Relaxed crystal structures

Ba2LaOsO6 (R-3), relaxed in PBE0:
{"group": "R-3", "cell": {"a": 6.082, "c": 14.689}, "sites": [["Os", "3a", 0, 0, 0], ["La", "3b", 0, 0, 0.5], ["Ba", "6c", 0, 0, 0.2479], ["O", "18f", 0.1955, 0.2999, 0.0767]]}

Ra2LaOsO6 (Fm-3m), relaxed in r2SCAN:
{"group": "Fm-3m", "cell": {"a": 8.672}, "sites": [["Ra", "8c", 0.25, 0.25, 0.25], ["La", "4a", 0, 0, 0], ["Os", "4b", 0.5, 0.5, 0.5], ["O", "24e", 0.2728, 0, 0]]}

BaLa2CoO5 (I4/mcm), relaxed in r2SCAN:
{"group": "I4/mcm", "cell": {"a": 6.878, "c": 11.667}, "sites": [["Ba", "4a", 0, 0, 0.25], ["Co", "4b", 0, 0.5, 0.25], ["La", "8h", 0.1754, 0.6754, 0], ["O", "4c", 0, 0, 0], ["O", "16l", 0.357, 0.857, 0.1334]]}

Ra2LaOsO6 (Pc), relaxed in r2SCAN:
{"group": "Pn", "cell": {"a": 6.139, "b": 6.298, "c": 8.786, "beta": 86.9}, "sites": [["Os", "2a", 0, 0.7402, 0], ["Ra", "2a", -0.0033, 0.7711, 0.5026], ["La", "2a", 0.9676, 0.3059, 0.2483], ["Ra", "2a", 0.0115, 0.2171, 0.7538], ["O", "2a", 0.1002, 0.6735, 0.2048], ["O", "2a", 0.8471, 0.7855, 0.8051], ["O", "2a", 0.7676, 0.5339, 0.0575], ["O", "2a", 0.2573, 0.9094, 0.9297], ["O", "2a", 0.1906, 0.505, 0.9204], ["O", "2a", 0.8616, 0.0073, 0.082]]}

Ra2LaOsO6 (P63mc), relaxed in r2SCAN:
{"group": "P6_3mc", "cell": {"a": 6.185, "c": 10.772}, "sites": [["Ra", "2a", 0, 0, 0], ["Ra", "2b", "1/3", "2/3", 0.7087], ["Os", "2b", "1/3", "2/3", 0.0588], ["La", "2b", "1/3", "2/3", 0.3429], ["O", "6c", 0.1852, 0.8148, 0.1694], ["O", "6c", 0.4822, 0.5178, -0.0475]]}
